Relaxed surfaces of Al2FeNi5 (P4/mmm)

Miller indices refer to the conventional cell with roughly a = 3.6 Å, c = 6.9 Å. A slab's termination, or an adsorbate's site, needn't be the most stable one. Unless it was free, the lattice is the bulk crystal's, which may come from another functional.

A (112) slab (12 Al, 6 Fe and 30 Ni atoms, net moment 27.1 μB), relaxed in r2SCAN:
48
Lattice="5.1319 0 0 0 8.5363 0 0 0 24.4223" pbc="T T F"
Al 2.566 7.043 6.889
Fe 0 7.07 7.049
Al 0 2.729 7.083
Ni 1.292 4.908 7.145
Ni 3.84 4.908 7.145
Ni 1.31 0.596 7.172
Ni 3.822 0.596 7.172
Ni 2.566 2.733 7.179
Al 0 5.453 9.125
Fe 2.566 5.474 9.092
Ni 1.287 7.545 9.086
Ni 3.845 7.545 9.086
Ni 0 1.179 9.154
Al 2.566 1.171 9.202
Ni 1.281 3.328 9.164
Ni 3.85 3.328 9.164
Ni 1.279 1.793 11.222
Ni 3.853 1.793 11.222
Fe 0 3.907 11.185
Al 2.566 3.916 11.168
Ni 1.283 6.026 11.158
Ni 3.849 6.026 11.158
Al 0 8.172 11.175
Ni 2.566 8.17 11.186
Fe 2.566 2.367 13.238
Ni 1.287 4.481 13.2
Ni 3.845 4.481 13.2
Ni 0 6.641 13.236
Al 2.566 6.638 13.248
Ni 1.283 0.248 13.265
Ni 3.849 0.248 13.265
Al 0 2.358 13.255
Al 0 5.103 15.221
Fe 0 0.801 15.33
Al 2.566 0.821 15.297
Ni 1.284 2.946 15.258
Ni 3.847 2.946 15.258
Ni 2.566 5.096 15.268
Ni 1.279 7.265 15.337
Ni 3.853 7.265 15.337
Ni 0 3.541 17.244
Ni 1.256 5.679 17.25
Ni 3.876 5.679 17.25
Ni 1.274 1.366 17.278
Ni 3.858 1.366 17.278
Al 2.566 3.546 17.339
Fe 2.566 7.741 17.373
Al 0 7.768 17.533

A (100) slab (6 Al, 3 Fe and 15 Ni atoms, net moment 13.3 μB), relaxed in r2SCAN with the first 8 atoms held:
24
Lattice="3.6288 0 0 0 6.8214 0 0 0 23.212" pbc="T T F"
Al 0 0 10.699
Ni 1.814 1.68 10.699
Al 0 3.411 10.699
Ni 1.814 5.141 10.699
Fe 1.814 0 12.513
Ni 0 1.68 12.513
Ni 1.814 3.411 12.513
Ni 0 5.141 12.513
Al 0 0 6.942
Ni 1.814 1.663 7.151
Al 0 3.411 7.175
Ni 1.814 5.159 7.151
Fe 1.814 0 8.864
Ni 0 1.649 8.893
Ni 1.814 3.411 8.884
Ni 0 5.173 8.893
Ni 1.814 1.643 14.344
Al 0 3.411 14.258
Ni 1.814 5.179 14.344
Al 0 0 14.364
Ni 0 1.721 16.043
Ni 1.814 3.411 16.005
Ni 0 5.1 16.043
Fe 1.814 0 16.286

A (001) slab (4 Al, 2 Fe and 10 Ni atoms, net moment 8.1 μB), relaxed in r2SCAN with the first 8 atoms held:
16
Lattice="3.6288 0 0 0 3.6288 0 0 0 26.0526" pbc="T T F"
Ni 1.814 0 10.431
Ni 0 1.814 10.431
Al 0 0 12.161
Ni 1.814 1.814 12.161
Ni 1.814 0 13.891
Ni 0 1.814 13.891
Al 0 0 15.572
Fe 1.814 1.814 15.572
Ni 1.814 0 7.139
Ni 0 1.814 7.139
Fe 1.814 1.814 8.7
Al 0 0 8.772
Ni 1.814 0 17.261
Ni 0 1.814 17.261
Al 0 0 18.947
Ni 1.814 1.814 18.923

A (214) slab (18 Al, 9 Fe and 45 Ni atoms, net moment 40.9 μB), relaxed in r2SCAN with the first 32 atoms held:
72
Lattice="8.1142 0 0 3.2457 9.4165 0 0 0 24.1671" pbc="T T F"
Ni 2.434 2.139 10.009
Al 3.246 4.475 10.026
Ni 4.057 6.811 10.043
Al 4.869 9.183 10.026
Ni 4.057 0.326 10.614
Ni 4.869 2.698 10.597
Fe 5.68 5.034 10.614
Ni 6.491 7.37 10.631
Al 6.491 0.885 11.202
Ni 7.303 3.258 11.185
Al 8.114 5.594 11.202
Ni 8.926 7.93 11.219
Ni 0.811 1.445 11.79
Ni 1.623 3.817 11.772
Fe 2.434 6.153 11.79
Ni 3.246 8.489 11.807
Al 3.246 2.004 12.377
Ni 4.057 4.376 12.36
Al 4.869 6.712 12.377
Ni 5.68 9.048 12.395
Ni 6.491 4.936 12.948
Ni 4.869 0.191 12.982
Ni 5.68 2.564 12.965
Fe 7.303 7.272 12.965
Ni 8.926 5.495 13.536
Ni 7.303 0.751 13.57
Al 8.114 3.123 13.553
Al 9.737 7.831 13.553
Ni 2.434 3.682 14.141
Ni 3.246 6.054 14.124
Fe 4.057 8.39 14.141
Ni 1.623 1.31 14.158
Fe 7.286 1.532 7.149
Ni 8.197 3.961 7.251
Ni 9.025 6.36 7.256
Ni 9.791 8.663 7.262
Al 1.675 2.159 7.501
Ni 2.446 4.534 7.743
Al 3.302 6.918 7.681
Ni 4.065 9.31 7.734
Fe 4.055 2.732 8.234
Ni 3.19 0.458 8.291
Ni 4.868 5.133 8.329
Ni 5.643 7.511 8.32
Ni 5.651 1.019 8.808
Al 6.461 3.355 8.802
Ni 7.286 5.693 8.847
Al 8.05 8.072 8.838
Ni 8.116 1.601 9.401
Fe 8.934 3.888 9.428
Ni 9.733 6.264 9.492
Ni 10.544 8.626 9.473
Ni 4.058 1.855 14.734
Al 4.891 4.221 14.664
Ni 5.681 6.609 14.656
Al 6.505 8.958 14.715
Ni 7.347 4.813 15.348
Ni 8.145 7.162 15.329
Fe 5.708 0.105 15.373
Ni 6.522 2.417 15.382
Ni 10.572 7.758 15.847
Ni 8.929 2.996 15.854
Al 9.743 5.364 15.928
Al 8.088 0.708 16.054
Ni 3.292 3.574 16.404
Ni 4.072 5.932 16.394
Ni 4.851 8.322 16.388
Fe 2.44 1.303 16.496
Ni 5.652 4.156 16.914
Al 6.443 6.519 16.948
Ni 7.282 8.934 16.944
Al 4.9 1.876 17.099

A (212) slab (16 Al, 8 Fe and 40 Ni atoms, net moment 36.3 μB), relaxed in r2SCAN with the first 24 atoms held:
64
Lattice="7.7266 0 0 -1.7043 7.9332 0 0 0 25.1521" pbc="T T F"
Fe 5.17 0.281 10.744
Ni 6.654 2.259 10.734
Ni 0.455 4.247 10.744
Ni 1.982 6.235 10.755
Ni 2.834 0.609 11.488
Al 4.318 2.587 11.477
Ni 5.802 4.566 11.466
Al -0.397 6.554 11.477
Ni 0.455 0.928 12.21
Ni 1.982 2.916 12.22
Fe 3.466 4.894 12.21
Ni 4.95 6.873 12.199
Ni 5.802 1.246 12.932
Al -0.397 3.234 12.942
Al 2.614 7.201 12.942
Ni 1.13 5.222 12.953
Fe 3.466 1.575 13.675
Ni 4.95 3.553 13.664
Ni 6.477 5.541 13.675
Ni 0.278 7.529 13.686
Ni 1.13 1.903 14.419
Al 2.614 3.881 14.408
Ni 4.097 5.86 14.397
Al 5.625 7.848 14.408
Al 6.113 4.597 7.059
Al 2.959 0.72 7.241
Ni 4.472 2.741 7.239
Ni -0.236 6.644 7.234
Fe 5.203 6.916 7.764
Ni 0.631 0.985 7.904
Ni 2.15 2.95 7.912
Ni 3.732 4.95 7.876
Al 6.02 1.301 8.393
Ni -0.215 3.238 8.512
Al 1.32 5.228 8.535
Ni 2.836 7.244 8.524
Ni 3.725 1.627 9.331
Fe 5.212 3.609 9.285
Ni -1.063 5.575 9.267
Ni 0.468 7.563 9.316
Ni 2.839 3.937 10.043
Al 4.324 5.916 10.008
Ni 5.771 7.888 9.985
Al 1.309 1.941 10.053
Ni 4.954 0.227 15.115
Ni 6.484 2.222 15.124
Ni 0.306 4.201 15.178
Fe 1.761 6.162 15.178
Al 2.594 0.554 15.845
Ni 4.082 2.519 15.813
Al 5.61 4.526 15.793
Ni -0.556 6.507 15.885
Ni 0.277 0.91 16.581
Ni 3.232 4.833 16.63
Ni 4.782 6.856 16.608
Fe 1.764 2.852 16.746
Al 5.719 1.155 17.317
Ni -0.563 3.225 17.28
Ni 2.383 7.129 17.273
Al 0.931 5.163 17.529
Ni 3.367 1.464 17.9
Ni 4.845 3.396 17.867
Ni 6.29 5.446 17.892
Fe -0.085 7.532 18.025

A (113) slab (14 Al, 7 Fe and 35 Ni atoms, net moment 30.9 μB), relaxed in r2SCAN with the first 20 atoms held:
56
Lattice="5.1319 0 0 2.5659 10.2854 0 0 0 25.6084" pbc="T T F"
Fe 2.566 0.683 10.88
Al 5.132 0.683 10.88
Ni 1.283 2.758 11.287
Ni 3.849 2.758 11.287
Al 2.566 4.866 11.731
Ni 5.132 4.866 11.731
Ni 3.849 6.973 12.175
Ni 6.415 6.973 12.175
Fe 2.566 9.048 12.582
Al 5.132 9.048 12.582
Ni 1.283 0.838 12.989
Ni 3.849 0.838 12.989
Ni 2.566 2.945 13.433
Al 5.132 2.945 13.433
Ni 1.283 5.053 13.877
Ni 3.849 5.053 13.877
Al 2.566 7.128 14.284
Fe 5.132 7.128 14.284
Ni 3.849 9.202 14.691
Ni 6.415 9.202 14.691
Ni 1.275 2.591 7.186
Ni 3.857 2.591 7.186
Al 5.132 4.674 7.314
Fe 2.566 4.629 7.496
Ni 3.872 6.625 7.998
Ni 6.391 6.625 7.998
Al 2.566 8.712 8.314
Ni 5.132 8.698 8.422
Ni 1.28 0.52 8.768
Ni 3.852 0.52 8.768
Fe 5.132 2.619 9.148
Al 2.566 2.604 9.196
Ni 1.278 4.671 9.572
Ni 3.854 4.671 9.572
Ni 2.566 6.784 10.048
Al 5.132 6.764 10.085
Ni 3.846 8.89 10.481
Ni 6.418 8.89 10.481
Al 2.566 1.03 15.095
Ni 5.132 1.022 15.136
Ni 1.284 3.141 15.608
Ni 3.848 3.141 15.608
Fe 2.566 5.162 15.999
Al 5.132 5.208 15.984
Ni 3.838 7.298 16.351
Ni 6.426 7.298 16.351
Al 2.566 9.407 16.902
Ni 5.132 9.38 16.873
Ni 1.314 1.211 17.189
Ni 3.817 1.211 17.189
Fe 5.132 3.198 17.689
Al 2.566 3.188 17.862
Ni 3.837 5.294 18.027
Ni 6.427 5.294 18.027
Ni 2.566 7.384 18.38
Al 5.132 7.37 18.4

A (213) slab (16 Al, 8 Fe and 40 Ni atoms, net moment 36.9 μB), relaxed in r2SCAN with the first 24 atoms held:
64
Lattice="8.1142 0 0 -1.6228 8.3806 0 0 0 24.3916" pbc="T T F"
Ni 4.869 1.932 10.372
Ni 4.057 6.082 10.401
Al 6.491 0.052 10.717
Fe 5.68 4.242 10.717
Ni 7.303 2.403 11.033
Ni 6.491 6.553 11.062
Ni 0.811 0.523 11.377
Al 0 4.714 11.377
Ni 1.623 2.875 11.693
Ni 0.811 7.024 11.722
Al 3.246 0.995 12.038
Fe 2.434 5.185 12.038
Ni 4.057 3.346 12.354
Ni 3.246 7.496 12.383
Ni 5.68 1.466 12.698
Al 4.869 5.657 12.698
Ni 6.491 3.817 13.014
Ni 5.68 7.967 13.043
Al 0 1.938 13.359
Fe -0.811 6.128 13.359
Ni 1.623 0.058 13.704
Ni 0.811 4.289 13.675
Ni 2.434 2.409 14.019
Al 1.623 6.599 14.019
Al 1.578 1.809 7.317
Ni 0.163 3.84 7.273
Ni -0.754 7.868 7.291
Ni 0.914 6.122 7.566
Ni 3.205 0.042 7.831
Ni 2.454 4.175 7.829
Fe 4.051 2.301 8.043
Al 3.284 6.552 8.074
Ni 5.664 0.504 8.458
Ni 4.88 4.652 8.473
Al 6.5 2.792 8.596
Ni 5.631 7.029 8.764
Ni -0.03 0.987 9.003
Ni -0.847 5.16 9.058
Fe 0.8 3.261 9.392
Al -0.012 7.49 9.484
Ni 2.433 1.474 9.705
Ni 1.634 5.598 9.781
Al 3.251 3.754 10.063
Ni 2.435 7.957 10.06
Ni 3.241 4.759 14.316
Ni 4.051 0.512 14.393
Al 4.875 2.884 14.613
Fe 4.049 7.106 14.699
Ni 5.678 5.253 14.945
Ni 6.482 0.989 15.009
Ni 7.36 3.33 15.41
Al 6.524 7.539 15.412
Ni 0.851 1.463 15.65
Ni 0.007 5.702 15.675
Al 1.62 3.822 16.023
Fe 0.82 8.069 16.055
Ni 3.266 1.964 16.273
Ni 2.443 6.216 16.275
Ni 4.03 4.317 16.559
Al 4.82 0.142 16.855
Ni 5.576 2.44 16.856
Ni 4.839 6.688 16.886
Al 6.385 4.705 17.141
Fe 7.291 0.865 17.194

A (111) slab (10 Al, 5 Fe and 25 Ni atoms, net moment 22.8 μB), relaxed in r2SCAN with the first 16 atoms held:
40
Lattice="5.1319 0 0 2.5659 7.2881 0 0 0 25.5566" pbc="T T F"
Fe 2.566 4.578 10.672
Al 5.132 4.578 10.672
Ni 1.283 2.553 11.282
Ni 3.849 2.553 11.282
Al 2.566 0.482 11.873
Ni 5.132 0.482 11.873
Ni 3.849 5.699 12.465
Ni 6.415 5.699 12.465
Al 2.566 3.674 13.074
Fe 5.132 3.674 13.074
Ni 1.283 1.65 13.683
Ni 3.849 1.65 13.683
Al 2.566 6.867 14.275
Ni 5.132 6.867 14.275
Ni 3.849 4.796 14.867
Ni 6.415 4.796 14.867
Al 2.566 2.203 7.223
Ni 5.132 2.227 7.257
Ni 1.256 0.21 7.776
Ni 3.876 0.21 7.776
Al 2.566 5.447 8.07
Fe 5.132 5.524 8.202
Ni 1.293 3.517 8.859
Ni 3.839 3.517 8.859
Ni 2.566 1.371 9.521
Al 5.132 1.402 9.539
Ni 3.842 6.56 10.048
Ni 6.422 6.56 10.048
Fe 2.566 2.765 15.522
Al 5.132 2.767 15.488
Ni 1.295 0.752 16.096
Ni 3.837 0.752 16.096
Al 5.132 5.903 16.638
Ni 2.566 5.928 16.683
Ni 3.839 3.856 17.26
Ni 6.425 3.856 17.26
Fe 5.132 1.829 17.911
Al 2.566 1.93 18.084
Ni 3.867 7.159 18.325
Ni 6.397 7.159 18.325

A (213) slab (16 Al, 8 Fe and 40 Ni atoms, net moment 36.7 μB), relaxed in r2SCAN with the first 24 atoms held:
64
Lattice="8.1142 0 0 -1.6228 8.3806 0 0 0 24.6784" pbc="T T F"
Ni 0.811 7.024 10.372
Al 3.246 0.995 10.688
Fe 2.434 5.185 10.688
Ni 4.057 3.346 11.004
Ni 3.246 7.496 11.033
Ni 5.68 1.466 11.349
Al 4.869 5.657 11.349
Ni 6.491 3.817 11.664
Ni 5.68 7.967 11.693
Al 0 1.938 12.009
Fe -0.811 6.128 12.009
Ni 0.811 4.289 12.325
Ni 1.623 0.058 12.354
Ni 2.434 2.409 12.669
Al 1.623 6.599 12.669
Ni 4.057 0.529 13.014
Ni 3.246 4.76 12.985
Al 4.869 2.88 13.33
Fe 4.057 7.071 13.33
Ni 5.68 5.231 13.646
Ni 6.491 1.001 13.675
Ni 7.303 3.352 13.99
Al 6.491 7.542 13.99
Ni 0 5.703 14.306
Ni 5.055 4.742 7.244
Al 6.459 2.729 7.37
Ni 5.815 7.044 7.564
Ni -0.003 0.976 7.825
Ni -0.774 5.11 7.799
Fe 0.809 3.25 7.998
Al 0.052 7.483 8.056
Ni 2.422 1.447 8.437
Ni 1.637 5.587 8.448
Al 3.259 3.737 8.549
Ni 2.391 7.963 8.763
Ni 4.82 1.935 8.998
Ni 4.037 6.092 9.044
Al 6.426 0.071 9.352
Fe 5.669 4.214 9.375
Ni 7.296 2.401 9.676
Ni 6.496 6.555 9.758
Ni 0.807 0.522 10.042
Al 0.002 4.698 10.035
Ni 1.629 2.899 10.312
Ni 0.8 1.453 14.366
Al 1.629 3.817 14.591
Fe 0.79 8.039 14.682
Ni 2.432 6.179 14.919
Ni 3.238 1.927 14.995
Al 4.881 0.128 15.283
Ni 4.107 4.275 15.379
Ni 5.715 2.431 15.624
Ni 4.883 6.627 15.651
Al 6.498 4.765 15.994
Fe 7.294 0.622 16.07
Ni 0.03 2.894 16.254
Ni -0.81 7.162 16.263
Ni 0.806 5.245 16.53
Al 1.592 1.081 16.82
Ni 2.377 3.362 16.829
Ni 1.614 7.627 16.875
Fe 4.112 1.699 17.214
Al 3.161 5.648 17.173
Ni 3.945 7.968 17.463

A (301) slab (18 Al, 9 Fe and 45 Ni atoms, net moment 40 μB), relaxed in r2SCAN with the first 28 atoms held:
72
Lattice="3.6288 0 0 0 20.7835 0 0 0 25.1526" pbc="T T F"
Ni 1.814 4.428 10.643
Ni 0 14.771 10.634
Al 0 6.083 10.936
Ni 1.814 16.475 10.936
Ni 1.814 7.738 11.23
Ni 0 18.179 11.239
Al 0 9.441 11.532
Fe 1.814 19.833 11.532
Ni 0 0.704 11.825
Ni 1.814 11.145 11.834
Ni 1.814 2.408 12.127
Al 0 12.8 12.127
Ni 0 4.112 12.43
Ni 1.814 14.454 12.421
Fe 1.814 5.766 12.723
Al 0 16.158 12.723
Ni 0 7.421 13.016
Ni 1.814 17.862 13.025
Ni 1.814 9.125 13.318
Al 0 19.516 13.318
Ni 1.814 0.387 13.612
Ni 0 10.828 13.621
Al 0 2.091 13.914
Fe 1.814 12.483 13.914
Ni 1.814 3.795 14.216
Ni 0 14.138 14.207
Al 0 5.449 14.51
Ni 1.814 15.841 14.51
Ni 1.814 5.11 7.274
Al 0 6.778 7.263
Ni 1.814 8.369 7.756
Ni 0 18.917 7.82
Fe 1.814 20.603 7.872
Al 0 10.067 8.071
Ni 0 1.411 8.347
Ni 1.814 11.791 8.353
Al 0 13.458 8.427
Ni 1.814 3.026 8.583
Ni 0 4.711 8.846
Ni 1.814 15.042 8.922
Fe 1.814 6.4 9.138
Al 0 16.78 9.18
Ni 1.814 18.462 9.409
Ni 0 8.032 9.462
Al 0 20.176 9.746
Ni 1.814 9.773 9.758
Ni 1.814 1.016 10.038
Ni 0 11.498 10.068
Fe 1.814 13.131 10.328
Al 0 2.743 10.388
Ni 1.814 7.06 14.818
Ni 0 17.567 14.811
Al 0 8.811 15.038
Fe 1.814 19.163 15.112
Ni 0 0.015 15.355
Ni 1.814 10.53 15.428
Ni 1.814 1.812 15.737
Al 0 12.134 15.713
Ni 0 3.502 15.939
Ni 1.814 13.781 15.96
Al 0 15.598 16.259
Fe 1.814 5.07 16.423
Ni 0 6.821 16.491
Ni 1.814 17.275 16.597
Ni 1.814 8.496 16.762
Al 0 18.839 17.035
Ni 0 10.156 17.088
Ni 1.814 20.508 17.067
Al 0 1.452 17.256
Fe 1.814 11.817 17.608
Ni 0 13.54 17.619
Ni 1.814 15.135 17.876

A (114) slab (16 Al, 8 Fe and 40 Ni atoms, net moment 34.9 μB), relaxed in r2SCAN:
64
Lattice="5.1319 0 0 0 12.3238 0 0 0 25.4608" pbc="T T F"
Ni 1.284 1.912 7.191
Ni 3.848 1.912 7.191
Al 0 3.934 7.623
Fe 2.566 3.884 7.798
Al 0 9.967 7.897
Ni 2.566 9.957 7.922
Ni 1.286 11.979 8.472
Ni 3.846 11.979 8.472
Ni 1.251 5.775 8.569
Ni 3.88 5.775 8.569
Fe 0 1.663 9.135
Ni 0 7.819 9.137
Al 2.566 7.792 9.106
Al 2.566 1.65 9.191
Ni 1.274 3.633 9.859
Ni 3.858 3.633 9.859
Ni 1.291 9.802 9.959
Ni 3.841 9.802 9.959
Ni 2.566 5.655 10.618
Al 0 11.822 10.553
Fe 2.566 11.83 10.579
Al 0 5.641 10.665
Ni 1.279 1.494 11.274
Ni 3.853 1.494 11.274
Ni 1.286 7.68 11.305
Ni 3.846 7.68 11.305
Ni 0 3.516 12.029
Al 2.566 3.515 12.015
Fe 0 9.694 12.053
Al 2.566 9.701 12.054
Ni 1.274 11.704 12.688
Ni 3.858 11.704 12.688
Ni 1.292 5.536 12.773
Ni 3.84 5.536 12.773
Al 0 1.401 13.446
Ni 2.566 1.401 13.431
Al 0 7.539 13.407
Fe 2.566 7.546 13.408
Ni 1.287 3.423 14.187
Ni 3.844 3.423 14.187
Ni 1.28 9.56 14.156
Ni 3.852 9.56 14.156
Ni 0 11.585 14.843
Al 2.566 11.599 14.796
Fe 0 5.41 14.882
Al 2.566 5.418 14.908
Ni 1.275 7.438 15.502
Ni 3.857 7.438 15.502
Ni 1.292 1.283 15.602
Ni 3.84 1.283 15.602
Al 0 3.266 16.269
Fe 2.566 3.253 16.326
Ni 2.566 9.421 16.324
Al 0 9.448 16.355
Ni 1.314 11.465 16.892
Ni 3.817 11.465 16.892
Ni 1.28 5.262 16.989
Ni 3.852 5.262 16.989
Ni 0 7.283 17.539
Al 2.566 7.273 17.564
Fe 0 1.032 17.663
Al 2.566 0.982 17.838
Ni 1.282 3.005 18.27
Ni 3.85 3.005 18.27
